Relaxed point defects in SnWO4 (Pnna)

Each is one defect in a periodic cell, named by the atoms that it adds and removes. Nearby atoms may have rearranged, and its site needn't be the most stable one. Unless it was free, the lattice is the bulk crystal's, which may come from another functional.

One interstitial Fe atom (FeO64Sn16W16, charge +2, atomic moments summing to 3.9 μB), loosely relaxed in r2SCAN:
97
Lattice="11.2598 0 0 5.6299 0 -10.032 0 11.7166 0" pbc="T T T"
O 13.345 3.527 -10.016
O 16.168 3.454 -10.012
O 10.518 3.585 -9.881
O 9.04 1.204 -9.569
O 14.61 1.222 -9.548
O 10.691 10.501 -9.546
O 16.368 10.497 -9.534
Fe 10.361 5.445 -9.253
Sn 12.697 0.033 -8.961
Sn 6.977 11.651 -8.979
W 14.994 2.898 -8.777
W 10.356 8.828 -8.819
W 15.985 8.783 -8.789
W 9.246 2.787 -8.677
Sn 12.973 5.791 -8.564
Sn 7.004 5.896 -8.596
O 10.576 6.983 -8.116
O 9.02 4.649 -7.992
O 14.664 4.623 -7.976
O 5.1 7.086 -8.026
O 9.184 9.311 -7.553
O 14.803 9.32 -7.557
O 10.489 2.319 -7.485
O 4.888 2.353 -7.522
O 7.704 2.379 -7.544
O 13.327 2.36 -7.547
O 11.966 9.228 -7.535
O 6.382 9.335 -7.526
O 11.802 4.601 -7.064
O 6.174 4.617 -7.024
O 13.591 7.041 -6.964
O 7.901 7.06 -6.97
Sn 4.291 5.883 -6.364
W 12.174 2.923 -6.281
Sn 9.784 5.927 -6.283
W 7.548 8.803 -6.268
W 13.17 8.773 -6.269
W 6.503 2.943 -6.223
Sn 4.239 0.014 -6.136
Sn 9.876 0.006 -6.081
O 13.515 10.482 -5.561
O 6.192 1.209 -5.538
O 11.807 1.222 -5.509
O 7.919 10.485 -5.506
O 13.363 3.471 -5.056
O 4.926 3.456 -5.008
O 7.725 3.473 -5.041
O 10.529 3.473 -5.003
O 9.218 8.235 -5.04
O 12.019 8.222 -5.006
O 3.57 8.262 -5.041
O 6.382 8.257 -5.012
O 3.395 1.226 -4.521
O 8.976 1.224 -4.49
O 5.087 10.513 -4.535
O 10.74 10.494 -4.499
Sn 7.076 0.027 -3.923
Sn 12.67 11.698 -3.941
W 3.703 2.915 -3.76
W 4.736 8.836 -3.802
W 10.357 8.797 -3.757
W 9.366 2.932 -3.744
Sn 7.043 5.881 -3.583
Sn 12.568 5.851 -3.64
O 3.332 4.677 -3.101
O 5.106 7.085 -3.065
O 8.994 4.631 -3.009
O 10.706 7.088 -2.997
O 2.081 2.403 -2.536
O 4.844 2.427 -2.466
O 7.681 2.418 -2.478
O 10.524 2.375 -2.499
O 3.562 9.337 -2.543
O 6.356 9.342 -2.505
O 9.168 9.34 -2.534
O 11.999 9.329 -2.516
O 2.291 7.078 -2.07
O 11.796 4.632 -1.988
O 6.132 4.654 -1.999
O 7.901 7.088 -1.997
Sn 4.113 5.95 -1.673
Sn 9.84 5.86 -1.413
W 0.917 2.931 -1.252
W 1.918 8.798 -1.273
W 7.53 8.795 -1.26
W 6.523 2.976 -1.224
Sn 4.264 11.715 -1.161
Sn 9.855 11.706 -1.122
O 0.553 1.218 -0.524
O 6.139 1.273 -0.481
O 2.279 10.496 -0.549
O 7.91 10.5 -0.518
O 3.573 8.259 -0.054
O 2.101 3.457 -0.008
O 0.765 8.239 -0.016
O 6.37 8.25 0.001
O 9.203 8.245 -0.02

One interstitial Fe atom (FeO64Sn16W16, charge +4, atomic moments summing to 3.8 μB), loosely relaxed in r2SCAN:
97
Lattice="11.2598 0 0 5.6299 0 -10.032 0 11.7166 0" pbc="T T T"
O 16.167 3.467 -10.031
O 13.328 3.593 -9.999
O 10.449 3.709 -9.917
O 9.037 1.224 -9.577
O 14.594 1.253 -9.571
O 10.677 10.522 -9.554
O 16.371 10.508 -9.536
Fe 10.357 5.394 -9.22
Sn 12.717 0.071 -8.961
Sn 6.96 11.656 -8.974
W 14.987 2.909 -8.795
W 15.984 8.8 -8.795
W 10.381 8.861 -8.85
W 9.165 2.754 -8.595
Sn 6.956 5.964 -8.602
Sn 12.929 5.716 -8.471
O 10.501 6.918 -8.217
O 9.097 4.656 -7.97
O 14.649 4.665 -8.005
O 5.122 7.095 -8.032
O 11.966 9.17 -7.566
O 9.207 9.294 -7.567
O 14.81 9.318 -7.552
O 10.522 2.319 -7.523
O 4.878 2.383 -7.538
O 7.715 2.401 -7.521
O 13.342 2.376 -7.544
O 6.393 9.352 -7.527
O 6.184 4.633 -7.047
O 11.804 4.606 -7.048
O 13.61 7.011 -6.998
O 7.896 7.066 -6.952
Sn 4.288 5.922 -6.357
W 12.179 2.906 -6.267
Sn 9.749 5.95 -6.259
W 7.55 8.816 -6.265
W 13.172 8.768 -6.274
Sn 4.255 0.031 -6.158
W 6.399 3.012 -6.125
Sn 9.859 11.706 -6.063
O 6.193 1.217 -5.57
O 13.486 10.463 -5.582
O 11.824 1.226 -5.503
O 7.931 10.492 -5.5
O 4.91 3.486 -5.005
O 7.708 3.493 -5.03
O 10.527 3.478 -5.023
O 13.37 3.479 -5.05
O 3.569 8.25 -5.047
O 9.226 8.243 -5.03
O 12.016 8.203 -5.035
O 6.381 8.267 -5.011
O 5.072 10.519 -4.553
O 3.436 1.236 -4.512
O 8.961 1.241 -4.477
O 10.764 10.497 -4.476
Sn 7.075 0.059 -3.929
Sn 12.639 11.653 -3.933
W 9.376 2.951 -3.75
W 4.74 8.858 -3.817
W 3.64 2.884 -3.707
W 10.368 8.785 -3.745
Sn 7.061 5.921 -3.583
Sn 12.6 5.853 -3.603
O 3.336 4.695 -3.054
O 8.999 4.648 -3.019
O 5.132 7.102 -3.036
O 10.722 7.088 -2.987
O 3.571 9.343 -2.554
O 2.094 2.409 -2.538
O 10.53 2.386 -2.51
O 4.858 2.471 -2.473
O 7.653 2.483 -2.463
O 9.191 9.349 -2.521
O 12.063 9.28 -2.546
O 6.359 9.359 -2.51
O 11.8 4.634 -1.984
O 6.078 4.753 -1.95
O 2.375 7.011 -1.984
O 7.924 7.109 -2.005
Sn 4.184 5.937 -1.704
Sn 9.832 5.868 -1.415
W 1.954 8.795 -1.255
W 7.532 8.811 -1.268
Sn 4.227 0.018 -1.168
W 0.906 2.948 -1.224
W 6.507 3.021 -1.206
Sn 9.852 11.704 -1.145
O 2.287 10.493 -0.552
O 0.553 1.232 -0.53
O 7.906 10.517 -0.528
O 6.115 1.37 -0.434
O 3.614 8.267 -0.094
O 2.094 3.476 0.001
O 6.379 8.236 -0.006
O 0.781 8.25 -0.016
O 9.207 8.256 -0.019

One interstitial Fe atom (FeO64Sn16W16, atomic moments summing to 2 μB), loosely relaxed in r2SCAN:
97
Lattice="11.2598 0 0 5.6299 0 -10.032 0 11.7166 0" pbc="T T T"
O 16.204 3.442 -9.976
O 7.741 3.474 -10.024
O 10.617 3.461 -9.988
O 8.995 1.177 -9.556
O 10.7 10.467 -9.552
O 14.625 1.191 -9.528
O 16.344 10.473 -9.533
Fe 10.342 5.157 -9.147
Sn 12.692 0.025 -8.976
Sn 7.088 0.048 -8.95
W 14.951 2.897 -8.778
W 10.35 8.782 -8.828
W 15.977 8.786 -8.791
W 9.222 2.891 -8.709
Sn 12.941 5.819 -8.616
Sn 7.011 5.877 -8.559
O 10.563 6.946 -8.171
O 14.648 4.643 -8.004
O 5.089 7.08 -8.018
O 8.92 4.676 -7.845
O 9.159 9.278 -7.581
O 14.778 9.314 -7.56
O 4.879 2.364 -7.509
O 7.683 2.361 -7.517
O 10.488 2.38 -7.499
O 13.341 2.385 -7.543
O 11.94 9.208 -7.522
O 6.355 9.319 -7.507
O 11.771 4.625 -7.109
O 6.141 4.636 -7.015
O 13.555 7.042 -6.974
O 7.896 7.061 -6.931
Sn 4.272 5.845 -6.382
W 12.122 2.943 -6.3
Sn 9.806 5.964 -6.279
W 7.537 8.809 -6.259
W 13.168 8.772 -6.269
W 6.474 2.933 -6.242
Sn 4.253 0.052 -6.123
Sn 9.904 0.051 -6.121
O 11.806 1.21 -5.55
O 13.498 10.48 -5.555
O 6.173 1.191 -5.528
O 7.918 10.494 -5.524
O 7.745 3.455 -5.052
O 13.366 3.471 -5.081
O 4.935 3.459 -4.985
O 10.571 3.482 -4.994
O 12.021 8.224 -4.992
O 3.57 8.259 -5.04
O 6.384 8.263 -4.988
O 9.217 8.258 -5.029
O 3.368 1.218 -4.517
O 9.014 1.215 -4.518
O 5.085 10.512 -4.524
O 10.738 10.503 -4.513
Sn 12.68 0.018 -3.953
Sn 7.092 0.041 -3.934
W 3.668 2.932 -3.758
W 9.333 2.943 -3.766
W 4.726 8.837 -3.787
W 10.369 8.816 -3.757
Sn 7.022 5.865 -3.599
Sn 12.596 5.86 -3.616
O 3.352 4.695 -3.085
O 9.001 4.67 -3.054
O 5.089 7.101 -3.019
O 10.711 7.103 -2.991
O 3.535 9.351 -2.555
O 2.119 2.44 -2.491
O 4.901 2.417 -2.516
O 7.74 2.415 -2.51
O 10.55 2.416 -2.513
O 11.999 9.346 -2.507
O 6.351 9.351 -2.496
O 9.176 9.353 -2.528
O 6.174 4.658 -2.011
O 11.801 4.668 -1.969
O 2.288 7.078 -2.049
O 7.905 7.097 -2.029
Sn 4.118 5.947 -1.587
Sn 9.828 5.857 -1.433
W 6.514 2.952 -1.265
W 1.915 8.808 -1.253
W 7.537 8.795 -1.266
W 0.873 2.947 -1.245
Sn 9.891 0.003 -1.097
Sn 4.264 0.065 -1.117
O 0.568 1.207 -0.526
O 6.196 1.209 -0.539
O 2.273 10.479 -0.513
O 7.92 10.488 -0.512
O 3.58 8.233 -0.095
O 7.763 3.487 -0.032
O 0.749 8.232 -0.012
O 6.384 8.233 -0.006
O 9.192 8.221 -0.019

One interstitial Fe atom (FeO64Sn16W16, charge +1, atomic moments summing to 4.8 μB), loosely relaxed in r2SCAN:
97
Lattice="11.2598 0 0 5.6299 0 -10.032 0 11.7166 0" pbc="T T T"
O 7.72 3.427 -10.014
O 16.19 3.443 -9.99
O 13.349 3.512 -10.001
O 10.54 3.582 -9.876
O 9.048 1.186 -9.552
O 10.695 10.494 -9.557
O 14.62 1.204 -9.537
O 16.367 10.496 -9.542
Fe 10.399 5.407 -9.263
Sn 12.692 0.033 -8.963
Sn 6.971 11.653 -8.981
W 14.959 2.893 -8.771
W 10.355 8.821 -8.831
W 15.986 8.782 -8.792
W 9.172 2.78 -8.654
Sn 12.993 5.785 -8.587
Sn 7.022 5.864 -8.599
O 10.575 6.978 -8.141
O 14.677 4.641 -7.981
O 9.016 4.677 -8.004
O 5.097 7.092 -8.026
O 9.187 9.308 -7.562
O 14.803 9.323 -7.56
O 4.9 2.377 -7.515
O 7.744 2.389 -7.488
O 10.512 2.352 -7.492
O 13.362 2.37 -7.521
O 11.968 9.223 -7.544
O 6.387 9.338 -7.542
O 11.814 4.622 -7.062
O 6.191 4.639 -7.007
O 13.594 7.042 -6.971
O 7.905 7.063 -6.98
Sn 4.298 5.876 -6.367
W 12.133 2.923 -6.293
Sn 9.792 5.911 -6.306
W 7.548 8.8 -6.276
W 13.17 8.768 -6.275
W 6.422 2.954 -6.176
Sn 4.239 0.027 -6.134
Sn 9.879 0.035 -6.093
O 6.195 1.178 -5.552
O 13.509 10.475 -5.56
O 11.805 1.198 -5.529
O 7.916 10.478 -5.51
O 13.365 3.444 -5.051
O 4.95 3.446 -4.966
O 7.738 3.453 -5.01
O 10.552 3.463 -4.986
O 9.213 8.235 -5.042
O 12.014 8.217 -5.016
O 3.567 8.257 -5.045
O 6.374 8.252 -5.03
O 3.407 1.205 -4.5
O 8.987 1.205 -4.476
O 5.089 10.507 -4.546
O 10.739 10.492 -4.513
Sn 12.658 11.699 -3.951
Sn 7.074 0.03 -3.933
W 9.322 2.942 -3.757
W 4.734 8.834 -3.805
W 10.358 8.797 -3.766
W 3.634 2.909 -3.735
Sn 12.575 5.834 -3.641
Sn 7.055 5.855 -3.589
O 3.329 4.705 -3.112
O 5.105 7.093 -3.064
O 9.001 4.664 -3.021
O 10.708 7.096 -2.996
O 3.558 9.343 -2.553
O 2.109 2.418 -2.496
O 4.86 2.447 -2.451
O 10.526 2.404 -2.5
O 6.36 9.345 -2.518
O 9.17 9.345 -2.54
O 12.001 9.338 -2.531
O 7.7 2.441 -2.443
O 2.291 7.085 -2.08
O 11.807 4.65 -1.972
O 6.149 4.677 -1.99
O 7.907 7.092 -2.007
Sn 4.113 5.954 -1.667
Sn 9.843 5.857 -1.418
W 1.914 8.802 -1.279
W 7.532 8.795 -1.27
Sn 4.28 0.04 -1.161
W 0.863 2.93 -1.238
W 6.478 2.98 -1.218
Sn 9.855 0.007 -1.13
O 0.541 1.191 -0.54
O 6.144 1.25 -0.483
O 2.269 10.491 -0.548
O 7.907 10.496 -0.52
O 3.567 8.259 -0.067
O 0.753 8.237 -0.034
O 6.367 8.247 -0.015
O 9.198 8.244 -0.021

One interstitial Fe atom (FeO64Sn16W16, charge +3, atomic moments summing to 4.8 μB), loosely relaxed in r2SCAN:
97
Lattice="11.2598 0 0 5.6299 0 -10.032 0 11.7166 0" pbc="T T T"
O 16.178 3.444 -10.022
O 13.357 3.533 -10.017
O 12.003 8.222 -10.025
O 10.515 3.562 -9.875
O 9.04 1.173 -9.568
O 14.622 1.219 -9.56
O 10.698 10.485 -9.557
O 16.363 10.494 -9.547
Fe 10.487 5.317 -9.08
Sn 12.692 0.023 -8.963
Sn 6.952 11.643 -8.983
W 14.998 2.882 -8.789
W 10.353 8.816 -8.821
W 15.981 8.789 -8.789
W 9.193 2.737 -8.663
Sn 13.077 5.806 -8.555
Sn 6.953 5.925 -8.609
O 10.561 6.97 -8.117
O 14.689 4.638 -7.983
O 9.044 4.668 -8.018
O 5.101 7.094 -8.014
O 7.682 2.393 -7.563
O 13.335 2.357 -7.569
O 9.183 9.303 -7.556
O 14.805 9.323 -7.552
O 10.459 2.303 -7.486
O 4.885 2.356 -7.524
O 11.974 9.212 -7.538
O 6.378 9.349 -7.518
O 11.772 4.576 -7.218
O 6.175 4.633 -7.031
O 13.616 7.029 -6.968
O 7.881 7.062 -6.967
W 12.17 2.931 -6.315
Sn 4.312 5.891 -6.328
W 7.537 8.82 -6.255
W 13.175 8.78 -6.265
W 6.464 2.97 -6.193
Sn 9.687 6.012 -6.225
Sn 4.254 0.017 -6.132
Sn 9.877 0.004 -6.084
O 13.508 10.48 -5.565
O 6.199 1.219 -5.535
O 11.824 1.24 -5.539
O 7.919 10.487 -5.496
O 7.732 3.483 -5.059
O 13.357 3.517 -5.111
O 9.229 8.225 -5.056
O 4.921 3.476 -5.019
O 10.541 3.491 -5.025
O 12.024 8.219 -5.01
O 3.572 8.258 -5.032
O 6.38 8.26 -4.998
O 3.388 1.248 -4.538
O 8.979 1.236 -4.502
O 5.079 10.516 -4.513
O 10.744 10.495 -4.495
Sn 7.081 0.045 -3.91
Sn 12.672 0.002 -3.95
W 9.379 2.947 -3.768
W 4.732 8.837 -3.787
W 10.361 8.798 -3.756
W 3.685 2.921 -3.744
Sn 7.012 5.882 -3.56
Sn 12.59 5.859 -3.625
O 3.346 4.683 -3.068
O 8.996 4.64 -3.029
O 5.097 7.089 -3.016
O 10.708 7.085 -3.003
O 2.069 2.418 -2.576
O 4.849 2.437 -2.488
O 7.668 2.445 -2.491
O 10.526 2.383 -2.517
O 3.552 9.337 -2.533
O 6.346 9.346 -2.488
O 9.164 9.333 -2.541
O 11.998 9.314 -2.513
O 11.791 4.638 -1.987
O 6.11 4.68 -1.952
O 2.306 7.058 -2.026
O 7.904 7.09 -2.002
Sn 4.139 5.937 -1.607
Sn 9.841 5.848 -1.434
W 0.91 2.93 -1.261
W 1.914 8.789 -1.264
W 7.524 8.788 -1.255
W 6.527 2.972 -1.215
Sn 4.246 11.671 -1.171
Sn 9.844 11.696 -1.146
O 0.561 1.214 -0.553
O 6.151 1.275 -0.489
O 2.284 10.486 -0.539
O 7.916 10.491 -0.517
O 3.577 8.246 -0.056
O 2.117 3.446 -0.036
O 0.764 8.237 -0.003
O 9.194 8.231 -0.006
